Relaxed point defects in CS14 (R-3m)

Each is one defect in a periodic cell, named by the atoms that it adds and removes. Nearby atoms may have rearranged, and its site needn't be the most stable one. Unless it was free, the lattice is the bulk crystal's, which may come from another functional.

One interstitial C atom (C5S56, charge +3, atomic moments summing to 0.7 μB), loosely relaxed in r2SCAN+rVV10:
61
Lattice="0 0 -11.5368 -10.6883 6.1709 -3.8456 10.6883 6.1709 -3.8456" pbc="T T T"
S 1.639 10.19 -17.067
C 0.88 11.792 -17.045
S -3.329 8.007 -16.231
S 7.516 7.965 -16.234
S 3.429 7.443 -15.457
S -0.225 9.646 -14.617
C -10.232 6.071 -14.388
S -0.006 6.042 -13.883
S 3.474 5.946 -13.849
S 6.896 5.951 -13.742
S -6.551 6.061 -13.685
S -3.341 5.781 -13.476
S -1.9 9.441 -13.455
S 1.391 9.418 -13.392
S 5.214 5.746 -12.649
S 1.869 11.25 -12.566
S 3.375 1.962 -12.489
S -5.057 5.428 -12.417
S -8.345 7.4 -11.116
S 8.242 7.35 -10.961
S 0.055 3.914 -10.893
S -1.985 7.393 -10.796
S 2.072 7.559 -10.72
S -7.405 5.941 -9.894
S -1.573 3.352 -9.779
S 1.735 3.468 -9.799
S -3.227 6.23 -9.652
S 7.135 6.159 -9.703
S -1.698 9.095 -9.681
S 3.286 6.341 -9.614
S 1.563 9.19 -9.576
S 5.291 3.086 -9.371
S -5.42 3.258 -9.225
S -2.075 4.929 -8.566
S 8.451 5.026 -8.607
S 2.08 5.063 -8.552
S -0.089 8.698 -8.467
S 0.492 0.342 -7.939
C 5.3 3.089 -7.822
C -5.436 3.212 -7.673
S -5.329 6.806 -7.03
S -3.38 10.36 -7.034
S 5.223 7.03 -6.736
S 5.303 3.078 -6.269
S -5.437 3.165 -6.127
S -1.742 2.714 -5.97
S 1.559 2.734 -6.007
S -6.986 6.425 -5.893
S -3.697 6.362 -5.857
S 6.864 6.33 -5.781
S -2.15 9.26 -5.816
S 3.516 6.462 -5.67
S -0.03 6.008 -5.448
S -0.056 2.038 -4.988
C -0.014 6.023 -3.898
S 3.196 4.164 -3.42
S -3.092 4.15 -3.158
S -7.396 4.356 -2.889
S -1.927 2.829 -2.106
S 2.092 3.115 -2.075
S -0.01 0.294 -0.403

One interstitial S atom (C4S57, charge +2), loosely relaxed in r2SCAN+rVV10:
61
Lattice="0 0 -11.5368 -10.6883 6.1709 -3.8456 10.6883 6.1709 -3.8456" pbc="T T T"
S -2.043 9.32 -17.291
S -3.262 8.122 -16.155
S 3.206 8.097 -16.167
S -0.024 11.721 -14.746
S 0.052 9.795 -14.604
S 10.642 6.164 -14.129
S -0.019 6.331 -13.917
S -7.038 5.917 -13.456
S -3.699 5.917 -13.487
S 3.589 5.905 -13.49
S 6.907 5.98 -13.468
S -2.034 3.075 -13.428
S 1.877 9.51 -13.358
S -1.691 9.419 -13.223
S 5.35 9.198 -13.051
S -5.356 5.494 -12.354
S 5.249 5.453 -12.376
S -1.975 11.177 -12.353
S -3.277 1.896 -12.291
S 3.244 1.896 -12.317
S 2.015 11.167 -12.275
C 5.265 9.271 -11.504
S 2.005 7.353 -10.758
S 0.015 3.753 -10.717
S -2.15 7.252 -10.722
S -8.402 7.432 -10.675
S 8.364 7.444 -10.745
S 5.183 9.344 -9.958
S 1.512 9.021 -9.674
S -1.609 3.232 -9.571
S 1.685 3.338 -9.599
S -3.352 6.051 -9.573
S 7.315 6.119 -9.599
S 3.266 6.211 -9.604
S -1.764 8.924 -9.588
S -0.008 12.312 -9.535
S -7.323 6.264 -9.419
S 5.328 3.092 -9.19
S 2.076 4.996 -8.454
S -0.09 8.538 -8.475
S -2.131 4.859 -8.432
C 5.374 3.128 -7.641
S 5.312 6.859 -6.874
S 3.244 10.449 -6.933
S -5.328 6.907 -6.816
S 5.412 3.162 -6.091
S 1.521 2.872 -5.799
S 6.994 6.436 -5.772
S 1.997 9.259 -5.816
S -1.749 2.819 -5.692
S -6.97 6.385 -5.695
S -3.644 6.44 -5.743
S 3.662 6.433 -5.74
S -0.017 6.111 -5.475
S -0.061 2.264 -4.641
C 10.662 6.159 -4.14
C -0.02 6.219 -3.931
S -3.263 4.241 -3.052
S 3.224 4.216 -3.074
S 7.376 4.312 -3.03
S 1.982 3.032 -1.945

One interstitial S atom (C4S57, charge -2), loosely relaxed in r2SCAN+rVV10:
61
Lattice="0 0 -11.5368 -10.6883 6.1709 -3.8456 10.6883 6.1709 -3.8456" pbc="T T T"
S 1.91 9.239 -17.227
S 3.216 8.047 -16.188
S -3.354 8.071 -16.155
S 7.402 8.048 -16.136
C 0.158 6.229 -15.393
S -0.069 7.92 -15.365
S -0.012 10.759 -14.33
S 0.047 5.393 -13.927
S 10.66 6.173 -13.852
S 3.765 5.946 -13.556
S -7.054 5.893 -13.47
S -3.735 5.906 -13.451
S 7.061 5.885 -13.481
S -1.579 9.734 -13.475
S 1.663 9.868 -13.539
S -2.049 3.09 -13.426
S 2.003 3.196 -13.423
S -5.398 9.188 -13.14
S 5.359 9.222 -13.124
S 5.379 5.496 -12.362
S 3.263 1.917 -12.289
S -5.401 5.449 -12.328
C 5.29 9.253 -11.576
S -2.069 7.345 -10.787
S 1.999 7.359 -10.822
S -0.021 3.742 -10.739
S -8.539 7.386 -10.715
S 8.372 7.362 -10.713
S 5.217 9.288 -10.03
S 3.26 6.163 -9.718
S -1.653 3.294 -9.567
S 1.642 3.295 -9.62
S -3.297 6.15 -9.644
S 7.148 6.187 -9.553
S -1.672 8.999 -9.633
S 1.613 9.006 -9.649
S -7.252 6.421 -9.489
S -2.077 4.98 -8.468
S 2.074 4.978 -8.522
S -0.023 8.537 -8.493
S 8.359 5.03 -8.363
S -8.382 5.101 -8.346
C 5.325 3.076 -7.747
S -5.377 6.815 -6.871
S 5.325 6.918 -6.904
S -3.234 10.4 -6.922
S 3.176 10.422 -6.907
S 5.359 3.137 -6.2
S 1.449 3.026 -5.858
S 3.619 6.435 -5.834
S -1.795 2.807 -5.706
S -7.031 6.423 -5.701
S -3.75 6.378 -5.692
S 6.935 6.407 -5.74
S -2.015 9.168 -5.724
S 0.525 5.573 -5.383
S -0.082 2.304 -4.71
C 10.671 6.175 -3.865
S 3.296 4.253 -3.067
S -3.307 4.245 -3.033
S 0 -0.001 -1.568

One interstitial S atom (C4S57, charge +1, atomic moments summing to 0.7 μB), loosely relaxed in r2SCAN+rVV10:
61
Lattice="0 0 -11.5368 -10.6883 6.1709 -3.8456 10.6883 6.1709 -3.8456" pbc="T T T"
S -2.059 9.303 -17.288
S 7.429 8.041 -16.155
S 3.23 8.08 -16.165
S -3.259 8.096 -16.139
S -0.021 11.69 -14.779
S 0.031 9.764 -14.62
S 10.645 6.175 -14.14
S -0.027 6.321 -13.899
S -3.707 5.93 -13.456
S 3.611 5.918 -13.454
S 6.914 5.961 -13.467
S -7.016 5.945 -13.445
S 1.852 9.479 -13.357
S -1.742 9.414 -13.27
S 5.364 9.211 -13.042
S -1.995 11.155 -12.36
S 3.223 1.89 -12.313
S -5.358 5.478 -12.325
S 5.271 5.466 -12.337
S 2.001 11.171 -12.326
C 5.277 9.271 -11.495
S 8.365 7.427 -10.753
S 0 3.749 -10.712
S -2.135 7.292 -10.707
S 2.009 7.349 -10.732
S -8.428 7.448 -10.725
S 5.195 9.33 -9.949
S -1.635 3.25 -9.575
S 1.673 3.317 -9.602
S -3.335 6.074 -9.574
S 7.304 6.136 -9.584
S 3.259 6.19 -9.586
S -1.743 8.959 -9.569
S 1.557 9.024 -9.633
S -7.338 6.242 -9.5
S -0.01 12.318 -9.545
S 5.316 3.084 -9.187
S -0.065 8.563 -8.459
S -2.109 4.89 -8.431
S 2.069 4.969 -8.445
C 5.364 3.119 -7.638
S -5.334 6.897 -6.852
S 5.314 6.874 -6.887
S 5.404 3.152 -6.089
S 1.568 2.868 -5.771
S 6.982 6.409 -5.78
S 2.021 9.27 -5.788
S -1.738 2.819 -5.715
S -6.981 6.403 -5.727
S -3.673 6.434 -5.74
S 3.676 6.415 -5.742
S -0.019 6.112 -5.457
S -0.054 2.27 -4.665
C 10.661 6.168 -4.151
C -0.024 6.214 -3.912
S -7.446 4.305 -3.067
S 3.206 4.262 -3.066
S -3.262 4.275 -3.048
S 7.382 4.301 -3.042
S -2.045 3.071 -1.913
S 1.989 3.053 -1.937

One interstitial S atom (C4S57, charge -1, atomic moments summing to 0.7 μB), loosely relaxed in r2SCAN+rVV10:
61
Lattice="0 0 -11.5368 -10.6883 6.1709 -3.8456 10.6883 6.1709 -3.8456" pbc="T T T"
S -2.121 9.283 -17.299
S 2.032 9.272 -17.286
S 7.375 8.044 -16.168
S -3.405 8.123 -16.189
S 3.281 8.068 -16.179
S -7.4 8.023 -16.147
S -0.071 7.917 -15.413
C 0.054 6.241 -15.264
S -0.036 10.778 -14.372
S 10.653 6.164 -13.88
S 0.001 5.471 -13.788
S -6.971 5.927 -13.48
S -3.667 5.911 -13.482
S 3.658 5.914 -13.491
S 6.952 5.966 -13.488
S 1.594 9.828 -13.534
S -1.673 9.854 -13.538
S 2.044 3.057 -13.425
S -5.399 9.223 -13.126
S 5.368 9.237 -13.109
S -5.321 5.47 -12.343
S 5.312 5.511 -12.338
C 5.3 9.25 -11.561
S -8.436 7.339 -10.756
S -2.062 7.373 -10.774
S 1.984 7.362 -10.779
S -0.032 3.727 -10.734
S 8.39 7.399 -10.73
S 5.23 9.267 -10.013
S 3.232 6.166 -9.66
S -1.681 3.3 -9.586
S 1.619 3.284 -9.595
S -3.29 6.177 -9.635
S -7.165 6.257 -9.569
S -1.673 9.041 -9.638
S 1.614 9.03 -9.635
S 7.133 6.311 -9.529
S -0.008 12.334 -9.288
S -2.077 4.986 -8.475
S 2.041 4.966 -8.489
S -0.032 8.593 -8.481
S -8.37 5.064 -8.388
S 8.334 5.098 -8.372
C 5.333 3.087 -7.732
S -5.353 6.795 -6.906
S 5.292 6.858 -6.912
S 3.262 10.447 -6.918
S 5.378 3.125 -6.184
S -1.64 2.815 -5.761
S 1.643 2.771 -5.775
S 3.633 6.41 -5.777
S 6.918 6.389 -5.751
S -6.985 6.359 -5.732
S -3.712 6.415 -5.728
S 0.252 5.615 -5.283
S -0.002 2.161 -4.709
C 10.667 6.167 -3.893
S -3.274 4.243 -3.07
S 7.37 4.312 -3.094
S 3.274 4.223 -3.046
S -2.058 3.054 -1.913

C in place of one S atom (C5S55, charge +2), loosely relaxed in r2SCAN+rVV10:
60
Lattice="0 0 -11.5368 -10.6883 6.1709 -3.8456 10.6883 6.1709 -3.8456" pbc="T T T"
C -0.007 12.33 -19.155
S -0.036 12.298 -17.607
S 2.075 9.289 -17.301
S -2.171 9.215 -17.223
S -7.302 8.096 -16.473
S 3.308 8.189 -16.091
C 0.002 6.172 -15.327
S -0.024 9.985 -14.565
S -0.1 6.232 -13.78
S 6.922 6.187 -13.709
S 1.968 3.143 -13.455
S -3.699 5.97 -13.455
S 3.598 5.975 -13.45
S -2.054 3.128 -13.447
S -6.997 5.99 -13.41
S -1.661 9.479 -13.439
S 1.618 9.479 -13.438
S -5.259 9.213 -13.048
S 5.328 9.237 -13.012
S 5.374 5.364 -12.639
S -5.335 5.513 -12.297
S -2.095 11.125 -12.288
S -3.199 2.097 -12.132
S 1.939 10.989 -12.123
C -5.254 9.208 -11.502
S 0.11 3.735 -10.651
S -2.011 7.331 -10.738
S 8.569 7.319 -10.734
S 2.16 7.299 -10.645
S -8.448 7.419 -10.523
S -5.251 9.206 -9.95
S -3.233 6.121 -9.617
S 7.351 6.147 -9.565
S -1.588 8.988 -9.602
S 1.767 3.244 -9.535
S -1.544 3.29 -9.518
S 3.417 6.111 -9.529
S 1.711 8.95 -9.51
S -7.372 6.007 -9.345
S 2.21 4.895 -8.391
S -2.019 4.966 -8.431
S 0.024 8.516 -8.422
S -6.138 6.658 -7.703
C -5.338 3.097 -7.615
S 5.382 6.699 -6.673
S -5.323 3.135 -6.066
S -7.218 6.338 -6.003
S -1.664 2.81 -5.77
S -3.687 6.51 -5.746
C -2.949 7.874 -5.725
S 1.639 2.809 -5.559
S 3.732 6.434 -5.553
S 7.156 6.474 -5.509
S 0.116 6.104 -5.335
S -0.093 2.301 -4.559
S 7.194 5.092 -3.876
S 3.071 4.395 -3.124
S -7.401 4.344 -3.035
S -3.317 4.296 -3.038
S 0.014 0.022 -1.478

C in place of one S atom (C5S55, charge -2), loosely relaxed in r2SCAN+rVV10:
60
Lattice="0 0 -11.5368 -10.6883 6.1709 -3.8456 10.6883 6.1709 -3.8456" pbc="T T T"
C 0.012 12.298 -19.193
S 0.022 12.296 -17.644
S -2.069 9.2 -17.244
S 3.216 7.856 -16.214
S 7.451 7.994 -16.164
S -3.383 8.104 -16.108
C -0.295 6.226 -15.169
S 0.181 9.637 -14.507
S -7.049 5.71 -13.582
S -0.234 6.092 -13.626
S -1.577 9.432 -13.483
S 2.01 3.28 -13.407
S -3.767 5.824 -13.417
S 7.094 5.913 -13.417
S 1.698 8.894 -13.424
S 3.801 6.037 -13.343
S -5.294 9.152 -13.06
S 5.544 9.076 -12.942
S -5.452 5.319 -12.352
S 3.205 1.987 -12.34
S 5.461 5.475 -12.257
S -1.927 11.125 -12.304
C -5.414 9.151 -11.513
C 5.459 9.179 -11.401
S -0.033 3.875 -10.755
S -2.21 7.361 -10.775
S 2.134 7.395 -10.843
C -8.057 6.385 -10.235
S 1.669 3.437 -9.691
S 1.579 9.039 -9.746
S -1.622 3.346 -9.563
S -3.376 6.142 -9.586
S 7.537 6.148 -9.579
S 3.35 6.259 -9.605
S -1.727 8.984 -9.618
S -7.329 5.436 -9.251
S 0.005 12.304 -9.207
S -0.019 8.512 -8.568
S 2.126 5.033 -8.493
S -2.108 4.999 -8.44
S 1.933 1.188 -7.362
S 3.262 10.207 -7.007
S -2.01 1.241 -6.87
S 5.436 6.76 -6.936
S -5.424 6.906 -6.9
S -3.224 10.427 -6.886
S 5.145 2.985 -6.127
S -5.322 3.104 -6.011
S 2.018 9.016 -5.875
S 3.771 6.25 -5.83
S 7.062 6.327 -5.765
S -7.14 6.517 -5.831
S -1.698 2.922 -5.671
S 1.526 3.692 -5.681
S -3.839 6.436 -5.685
S -0.286 6.33 -5.174
S 0.073 2.754 -4.661
S -3.295 4.214 -3.06
S 3.23 4.473 -3.008
S -2.044 3.027 -1.942

C in place of one S atom (C5S55, charge +1, atomic moments summing to 0.6 μB), loosely relaxed in r2SCAN+rVV10:
60
Lattice="0 0 -11.5368 -10.6883 6.1709 -3.8456 10.6883 6.1709 -3.8456" pbc="T T T"
C -0.019 12.328 -19.146
S 2.067 9.305 -17.275
S 3.284 8.104 -16.138
S 7.384 8.065 -16.138
C 0.039 6.148 -15.313
S -0.002 9.944 -14.574
S -0.026 6.185 -13.764
S 10.655 6.151 -13.749
S 3.679 5.942 -13.494
S 6.977 5.983 -13.479
S -2.066 3.068 -13.434
S -3.669 5.949 -13.44
S -6.95 5.983 -13.439
S -1.649 9.459 -13.445
S 1.65 9.513 -13.435
S -5.306 9.234 -13.026
S 3.254 1.911 -12.338
S -5.314 5.518 -12.287
S 5.311 5.485 -12.342
S -2.097 11.098 -12.29
C -5.332 9.247 -11.478
S 0.027 3.753 -10.74
S 8.572 7.338 -10.728
S -2.098 7.385 -10.717
S 2.109 7.363 -10.739
S -1.61 3.302 -9.583
S 1.682 3.299 -9.611
S 7.372 6.114 -9.596
S -7.409 6.199 -9.578
S -3.273 6.152 -9.568
S 3.331 6.16 -9.607
S -1.621 9.018 -9.567
S 1.68 9.006 -9.582
S -5.35 3.098 -9.159
S 2.128 4.947 -8.468
S -8.639 5.002 -8.45
S -2.028 4.958 -8.447
S 0.037 8.537 -8.447
C -5.344 3.116 -7.609
S -5.606 6.851 -7.104
S 2.088 1.239 -6.893
S 5.315 6.826 -6.887
S -5.341 3.131 -6.058
S 5.324 3.092 -6.082
S -7.016 6.393 -5.783
S -3.688 6.515 -5.815
C -2.887 7.856 -5.756
S -2.135 9.224 -5.816
S -1.681 2.812 -5.738
S 1.61 2.861 -5.732
S 3.67 6.43 -5.729
S 6.961 6.401 -5.729
S 0.116 6.105 -5.324
S 10.684 6.168 -5.313
S -0.032 2.359 -4.603
S 7.294 4.539 -3.267
S 3.249 4.292 -3.105
S -7.411 4.333 -3.036
S -3.268 4.281 -3.035
S 2.04 3.089 -1.958

C in place of one S atom (C5S55, charge -1, atomic moments summing to 0.7 μB), relaxed in r2SCAN+rVV10:
60
Lattice="0 0 -11.5368 -10.6883 6.1709 -3.8456 10.6883 6.1709 -3.8456" pbc="T T T"
S 0.008 12.298 -17.727
S 3.334 7.851 -16.252
S 7.457 8.008 -16.17
S -3.309 8.059 -16.138
C -0.153 6.226 -15.264
S 0.259 9.719 -14.622
S -0.162 6.088 -13.721
S 1.788 8.947 -13.628
S -7.107 5.779 -13.456
S -1.469 9.456 -13.495
S -2.069 3.127 -13.417
S 2.043 3.209 -13.411
S -3.822 5.924 -13.372
S 7.089 5.91 -13.427
S 3.805 5.991 -13.397
S -5.265 9.227 -13.087
S 5.456 9.16 -13.007
S -1.814 11.14 -12.375
S 3.248 1.975 -12.285
S -5.48 5.408 -12.264
S 5.449 5.47 -12.275
C -5.428 9.157 -11.546
C 5.397 9.222 -11.462
S -2.132 7.402 -10.774
S 2.154 7.373 -10.82
S -0.012 3.816 -10.748
S -5.598 9.089 -10.01
C -8.474 6.241 -9.923
S 1.666 9.038 -9.722
S -1.644 3.358 -9.584
S 1.654 3.372 -9.633
S 7.556 6.123 -9.607
S -3.322 6.202 -9.596
S 3.352 6.199 -9.627
S -1.639 9.035 -9.635
S -7.89 5.29 -8.848
S 0.043 8.558 -8.554
S -2.081 5.024 -8.46
S 2.113 5.012 -8.493
C 0.03 12.317 -7.739
S 1.631 1.052 -7.123
S 5.497 6.745 -6.979
S -2.078 1.317 -6.863
S -5.411 6.883 -6.872
S 3.298 10.3 -6.948
S -3.226 10.424 -6.894
S -5.358 3.112 -6.069
S 2.104 9.001 -5.893
S 3.859 6.225 -5.849
S 7.142 6.355 -5.816
S -1.804 2.965 -5.652
S 1.455 3.484 -5.745
S -3.78 6.403 -5.722
S -7.068 6.479 -5.723
S -2.042 9.198 -5.75
S -10.631 6.168 -5.443
S -0.119 6.357 -5.268
S -0.023 2.744 -4.626
S -3.347 4.293 -2.991
S 3.275 4.385 -3.019

S in place of one C atom (C3S57, charge -2), relaxed in r2SCAN+rVV10:
60
Lattice="0 0 -11.5368 -10.6883 6.1709 -3.8456 10.6883 6.1709 -3.8456" pbc="T T T"
S -3.31 7.949 -16.187
S 3.264 8.093 -16.211
S -0.035 9.905 -14.662
S 0.01 6.197 -13.845
S -3.878 5.957 -13.522
S 3.909 6.117 -13.527
S -1.688 9.417 -13.533
S 1.596 9.494 -13.485
S -1.946 3.284 -13.353
S 2.156 3.358 -13.38
S 7.243 5.887 -13.4
S -7.207 5.952 -13.429
S -5.323 9.232 -13.058
S 5.254 9.289 -12.954
S -2.949 1.774 -12.38
S -5.502 5.463 -12.368
S 3.383 2.107 -12.315
S 5.479 5.554 -12.346
S -2.104 11.04 -12.344
S 1.961 11.158 -12.332
C -5.334 9.254 -11.508
C 5.283 9.266 -11.402
S -2.211 7.128 -10.76
S 2.032 7.385 -10.818
S 0.09 3.815 -10.574
S -0.071 0.275 -10.027
S 5.305 9.221 -9.854
S 1.429 9.002 -9.696
S 1.827 3.427 -9.559
S -3.373 5.838 -9.641
S 7.4 6.132 -9.6
S -7.464 6.166 -9.602
S 3.338 6.365 -9.591
S -1.828 8.771 -9.602
S -1.423 3.103 -9.408
S -0.708 11.802 -9.376
S -0.122 8.368 -8.523
S -2.127 4.807 -8.391
S 2.221 5.097 -8.424
S 5.302 6.893 -7.034
S 2.047 1.232 -6.898
S -5.457 6.818 -6.925
S -3.181 10.407 -6.888
S 3.078 10.514 -6.94
S -2.019 1.167 -6.834
S 5.343 3.111 -6.116
S 7.726 6.349 -5.892
S -3.828 6.313 -5.788
S 3.803 6.447 -5.797
S -2.047 9.091 -5.802
S 1.954 9.235 -5.803
S 1.649 2.876 -5.724
S -7.124 6.56 -5.721
S -1.64 2.802 -5.633
S 0.035 6.131 -5.407
S 0.043 2.388 -4.535
C 0.018 6.163 -3.859
S 3.345 4.477 -3.101
S -3.283 4.294 -3.031
S 0.253 0.674 -0.441

S in place of one C atom (C3S57, charge -1, atomic moments summing to 0.6 μB), loosely relaxed in r2SCAN+rVV10:
60
Lattice="0 0 -11.5368 -10.6883 6.1709 -3.8456 10.6883 6.1709 -3.8456" pbc="T T T"
S -3.267 7.972 -16.193
S 3.246 8.087 -16.16
S -0.033 9.91 -14.624
S -0.016 6.157 -13.822
S -3.814 5.943 -13.482
S 3.852 6.077 -13.506
S -1.695 9.425 -13.511
S -2.026 3.153 -13.409
S 2.154 3.271 -13.36
S -7.13 5.924 -13.42
S 7.16 5.894 -13.445
S 1.6 9.486 -13.448
S -5.321 9.23 -13.071
S -2.105 11.073 -12.356
S -3.207 1.872 -12.328
S 3.452 2.083 -12.306
S -5.444 5.456 -12.329
S 5.451 5.55 -12.335
S 1.986 11.158 -12.314
C -5.337 9.255 -11.521
S -2.156 7.206 -10.763
S 2.106 7.381 -10.76
S 0.061 3.853 -10.65
S -0.097 0.066 -10.052
S 5.366 9.238 -9.922
S -1.718 8.885 -9.667
S 1.727 3.372 -9.556
S -3.36 6.004 -9.612
S 7.402 6.142 -9.641
S -7.44 6.163 -9.585
S 3.36 6.239 -9.601
S 1.566 9.016 -9.638
S -1.545 3.243 -9.53
S -0.554 11.925 -9.496
S -5.406 3.126 -9.174
S -0.061 8.451 -8.531
S -2.113 4.885 -8.418
S 2.182 5.027 -8.429
C -5.364 3.097 -7.625
S -2.025 1.181 -6.878
S 2.064 1.218 -6.887
S -5.405 6.808 -6.91
S 5.346 6.95 -6.904
S -3.246 10.389 -6.901
S 3.16 10.462 -6.903
S 5.337 3.11 -6.127
S 7.072 6.454 -5.866
S -3.767 6.32 -5.772
S -2.035 9.145 -5.814
S 1.977 9.227 -5.773
S -1.623 2.823 -5.703
S 1.666 2.87 -5.724
S 3.739 6.437 -5.746
S -7.043 6.521 -5.694
S 0.023 6.137 -5.384
S 0.036 2.372 -4.574
C 0.004 6.146 -3.835
S 3.321 4.418 -3.066
S -3.292 4.285 -3.04
S 0.446 0.479 -0.372
